Relaxed point defects in ZnAlGaTeSe3 (P1)

Each is one defect in a periodic cell, named by the atoms that it adds and removes. Nearby atoms may have rearranged, and its site needn't be the most stable one. Unless it was free, the lattice is the bulk crystal's, which may come from another functional.

Zn in place of one Al atom (Al13Ga14Se42Te14Zn15, charge -1), relaxed in r2SCAN+rVV10:
98
Lattice="8.5835 8.6068 5.5404 5.6161 -5.8476 -11.1276 0.2631 11.1493 -11.1189" pbc="T T T"
Zn 5.881 5.318 -22.173
Se 7.133 6.787 -20.718
Se 7.09 3.888 -18.066
Se 4.427 6.743 -18.072
Al 5.714 5.275 -16.668
Zn 8.689 8.214 -16.681
Al 11.451 10.959 -16.678
Se 4.273 4.033 -15.196
Se 4.375 9.705 -15.208
Se 10.013 9.698 -15.218
Te 7.202 0.967 -15.094
Te 7.296 6.642 -15.105
Te 13.034 12.312 -15.114
Ga 5.654 2.605 -13.803
Ga 5.753 8.284 -13.809
Ga 11.395 8.282 -13.82
Ga 11.495 13.949 -13.819
Se 7.078 -1.622 -12.55
Se 4.185 1.17 -12.505
Se 7.181 4.009 -12.526
Se 4.289 6.832 -12.511
Se 9.932 6.83 -12.526
Se 1.628 9.673 -12.504
Se 7.284 9.669 -12.528
Se 12.921 9.682 -12.54
Se 10.031 12.505 -12.516
Zn 5.717 -0.212 -11.125
Al 8.444 2.531 -11.105
Zn 5.785 5.473 -11.096
Zn 11.429 5.475 -11.108
Al 2.914 8.217 -11.092
Al 8.553 8.21 -11.114
Al 14.195 8.217 -11.116
Zn 11.531 11.15 -11.104
Zn 5.861 11.16 -11.128
Al 8.639 13.886 -11.108
Zn 11.624 16.817 -11.101
Se 12.748 6.966 -9.674
Se 7.008 1.296 -9.64
Se 1.474 6.957 -9.629
Se 7.117 6.961 -9.646
Se 7.204 12.629 -9.649
Te 4.309 -1.769 -9.532
Te 4.393 3.894 -9.53
Te 10.037 3.899 -9.548
Te 4.487 9.576 -9.531
Te 10.141 9.563 -9.542
Te 10.225 15.245 -9.54
Ga 8.433 -0.142 -8.282
Ga 2.89 11.213 -8.273
Ga 8.584 11.209 -8.262
Ga 2.85 5.534 -8.233
Ga 8.497 5.537 -8.249
Ga 14.151 5.595 -8.223
Ga 8.685 16.889 -8.241
Se 6.938 -1.565 -6.966
Se 4.264 1.264 -6.953
Se 9.925 1.282 -6.971
Se 7.035 4.091 -6.956
Se 12.682 4.101 -6.965
Se 4.377 6.929 -6.951
Se 10.018 6.939 -6.967
Se 7.132 9.76 -6.953
Se 4.455 12.585 -6.975
Se 10.104 12.608 -6.969
Se 7.23 15.428 -6.95
Se 1.388 4.084 -6.94
Al 11.309 5.473 -5.552
Al 5.732 11.141 -5.554
Al 11.389 11.146 -5.558
Al 5.565 -0.196 -5.546
Zn 2.882 2.728 -5.505
Zn 8.539 2.737 -5.54
Al 5.645 5.453 -5.534
Zn 2.969 8.393 -5.528
Zn 8.622 8.399 -5.534
Zn 8.724 14.083 -5.534
Se 4.22 4.21 -4.069
Se 9.856 4.236 -4.089
Se 4.308 9.881 -4.085
Se 9.951 9.898 -4.093
Te 7.15 1.163 -3.99
Te 7.228 6.825 -3.975
Te 7.331 12.491 -3.984
Te 1.481 1.168 -3.947
Ga 5.57 2.746 -2.65
Ga 5.68 8.46 -2.677
Ga 11.338 8.465 -2.703
Se 4.126 1.305 -1.422
Se 7.107 4.19 -1.41
Se 4.226 7.013 -1.383
Se 9.868 7.031 -1.397
Se 7.211 9.863 -1.411
Zn 2.739 2.724 0.03
Al 8.496 8.417 0.023
Zn 5.71 5.637 0.058
Se 7.057 7.161 1.47
Te 4.343 4.074 1.594
